Relaxed surfaces of RhSb2 (P21/c)

Miller indices refer to the conventional cell with roughly a = 6.6 Å, b = 6.6 Å, c = 6.7 Å, beta = 116.8°. A slab's termination, or an adsorbate's site, needn't be the most stable one. Unless it was free, the lattice is the bulk crystal's, which may come from another functional.

A (100) slab with C added as an adsorbate (1 C, 8 Rh and 16 Sb atoms), relaxed in RPBE with the first 12 atoms held:
25
Lattice="6.6904 0 0 0 6.8285 0 0 0 24.6248" pbc="T T F"
Sb 0.957 3.165 6.046
Sb 2.388 6.58 6.046
Rh 0.057 0.794 6.765
Rh 3.288 4.208 6.765
Sb 4.284 1.772 7
Sb 5.751 5.186 7
Sb 0.938 1.692 9.003
Sb 2.407 5.106 9.003
Rh 3.365 2.654 9.411
Rh 6.671 6.068 9.411
Sb 4.263 0.207 10.162
Sb 5.773 3.621 10.162
Sb 2.454 2.848 11.983
Sb 0.926 6.217 11.963
Rh 3.325 0.369 12.695
Rh 0.018 3.782 12.71
Sb 5.761 1.323 13.085
Sb 4.312 4.779 13.227
Sb 2.467 1.25 15.054
Sb 1.083 4.442 15.078
Rh 6.484 2.22 15.388
Rh 3.375 5.582 15.46
C 4.331 1.965 16.001
Sb 5.375 0.177 16.635
Sb 4.757 3.816 16.926

A (100) slab with C added as an adsorbate (1 C, 8 Rh and 16 Sb atoms), relaxed in RPBE with the first 12 atoms held:
25
Lattice="6.6904 0 0 0 6.8285 0 0 0 24.6248" pbc="T T F"
Sb 0.957 3.165 6.046
Sb 2.388 6.58 6.046
Rh 0.057 0.794 6.765
Rh 3.288 4.208 6.765
Sb 4.284 1.772 7
Sb 5.751 5.186 7
Sb 0.938 1.692 9.003
Sb 2.407 5.106 9.003
Rh 3.365 2.654 9.411
Rh 6.671 6.068 9.411
Sb 4.263 0.207 10.162
Sb 5.773 3.621 10.162
Sb 2.422 2.784 11.964
Sb 0.914 6.201 11.972
Rh 3.327 0.349 12.706
Rh 0.009 3.747 12.732
Sb 4.267 4.725 13.097
Sb 5.753 1.301 13.157
Sb 2.394 1.171 15.096
Sb 0.959 4.561 15.11
Rh 6.667 2.126 15.421
Rh 3.418 5.607 15.406
Sb 4.422 3.106 16.325
Sb 5.931 6.532 16.394
C 4.267 5.197 17.056

A (100) slab with C added as an adsorbate (1 C, 8 Rh and 16 Sb atoms), relaxed in RPBE with the first 12 atoms held:
25
Lattice="6.6904 0 0 0 6.8285 0 0 0 24.6248" pbc="T T F"
Sb 0.957 3.165 6.046
Sb 2.388 6.58 6.046
Rh 0.057 0.794 6.765
Rh 3.288 4.208 6.765
Sb 4.284 1.772 7
Sb 5.751 5.186 7
Sb 0.938 1.692 9.003
Sb 2.407 5.106 9.003
Rh 3.365 2.654 9.411
Rh 6.671 6.068 9.411
Sb 4.263 0.207 10.162
Sb 5.773 3.621 10.162
Sb 2.437 2.777 11.974
Sb 0.933 6.212 11.97
Rh 3.339 0.323 12.71
Rh 0.031 3.766 12.679
Sb 5.747 1.331 13.086
Sb 4.301 4.7 13.156
Sb 1.003 4.658 15.043
Sb 2.62 1.185 15.252
Rh 6.644 2.257 15.383
Rh 3.486 5.53 15.428
Sb 4.341 3.228 16.393
Sb 5.835 6.469 16.353
C 0.77 1.166 16.623

A (100) slab with C added as an adsorbate (1 C, 8 Rh and 16 Sb atoms), relaxed in RPBE with the first 12 atoms held:
25
Lattice="6.6904 0 0 0 6.8285 0 0 0 24.6248" pbc="T T F"
Sb 0.957 3.165 6.046
Sb 2.388 6.58 6.046
Rh 0.057 0.794 6.765
Rh 3.288 4.208 6.765
Sb 4.284 1.772 7
Sb 5.751 5.186 7
Sb 0.938 1.692 9.003
Sb 2.407 5.106 9.003
Rh 3.365 2.654 9.411
Rh 6.671 6.068 9.411
Sb 4.263 0.207 10.162
Sb 5.773 3.621 10.162
Sb 2.446 2.792 11.959
Sb 0.912 6.182 11.965
Rh 3.304 0.34 12.673
Rh 0.02 3.752 12.746
Sb 5.729 1.269 13.12
Sb 4.268 4.688 13.246
Sb 2.324 1.196 15.023
Sb 0.743 4.653 15.201
Rh 6.566 2.154 15.371
Sb 4.216 3.203 15.936
Rh 3.177 5.712 16.09
Sb 5.768 6.699 16.409
C 2.751 5.831 17.712

A (100) slab with O added as an adsorbate (1 O, 8 Rh and 16 Sb atoms), relaxed in RPBE with the first 12 atoms held:
25
Lattice="6.6904 0 0 0 6.8285 0 0 0 24.6248" pbc="T T F"
Sb 0.957 3.165 6.046
Sb 2.388 6.58 6.046
Rh 0.057 0.794 6.765
Rh 3.288 4.208 6.765
Sb 4.284 1.772 7
Sb 5.751 5.186 7
Sb 0.938 1.692 9.003
Sb 2.407 5.106 9.003
Rh 3.365 2.654 9.411
Rh 6.671 6.068 9.411
Sb 4.263 0.207 10.162
Sb 5.773 3.621 10.162
Sb 2.427 2.786 11.967
Sb 0.902 6.199 11.969
Rh 3.322 0.356 12.729
Rh 0.016 3.741 12.709
Sb 5.727 1.307 13.11
Sb 4.292 4.719 13.118
Sb 2.223 1.015 15.11
Sb 0.949 4.603 15.107
Rh 6.591 2.176 15.351
Rh 3.426 5.539 15.366
Sb 5.746 6.636 16.128
Sb 4.553 3.427 16.408
O 3.087 2.075 16.586

A (100) slab with O added as an adsorbate (1 O, 8 Rh and 16 Sb atoms), relaxed in RPBE with the first 12 atoms held:
25
Lattice="6.6904 0 0 0 6.8285 0 0 0 24.6248" pbc="T T F"
Sb 0.957 3.165 6.046
Sb 2.388 6.58 6.046
Rh 0.057 0.794 6.765
Rh 3.288 4.208 6.765
Sb 4.284 1.772 7
Sb 5.751 5.186 7
Sb 0.938 1.692 9.003
Sb 2.407 5.106 9.003
Rh 3.365 2.654 9.411
Rh 6.671 6.068 9.411
Sb 4.263 0.207 10.162
Sb 5.773 3.621 10.162
Sb 2.417 2.779 11.957
Sb 0.929 6.239 11.964
Rh 3.365 0.327 12.706
Rh 0.012 3.786 12.704
Sb 4.252 4.694 13.14
Sb 5.793 1.314 13.232
Sb 1.087 4.686 15.007
Sb 2.601 1.303 15.058
Rh 0.118 2.261 15.379
Rh 3.456 5.578 15.403
Sb 4.462 3.188 16.197
Sb 6.579 0.042 16.747
O 4.736 6.248 16.878

A (100) slab (8 Rh and 16 Sb atoms), relaxed in RPBE with the first 12 atoms held:
24
Lattice="6.6904 0 0 0 6.8285 0 0 0 24.6248" pbc="T T F"
Sb 0.957 3.165 6.046
Sb 2.388 6.58 6.046
Rh 0.057 0.794 6.765
Rh 3.288 4.208 6.765
Sb 4.284 1.772 7
Sb 5.751 5.186 7
Sb 0.938 1.692 9.003
Sb 2.407 5.106 9.003
Rh 3.365 2.654 9.411
Rh 6.671 6.068 9.411
Sb 4.263 0.207 10.162
Sb 5.773 3.621 10.162
Sb 2.424 2.788 11.959
Sb 0.915 6.2 11.959
Rh 3.323 0.34 12.714
Rh 0.016 3.754 12.715
Sb 5.748 1.301 13.12
Sb 4.28 4.714 13.125
Sb 2.395 1.224 15.118
Sb 0.934 4.639 15.125
Rh 6.627 2.203 15.359
Rh 3.393 5.618 15.361
Sb 4.293 3.244 16.076
Sb 5.724 6.662 16.078
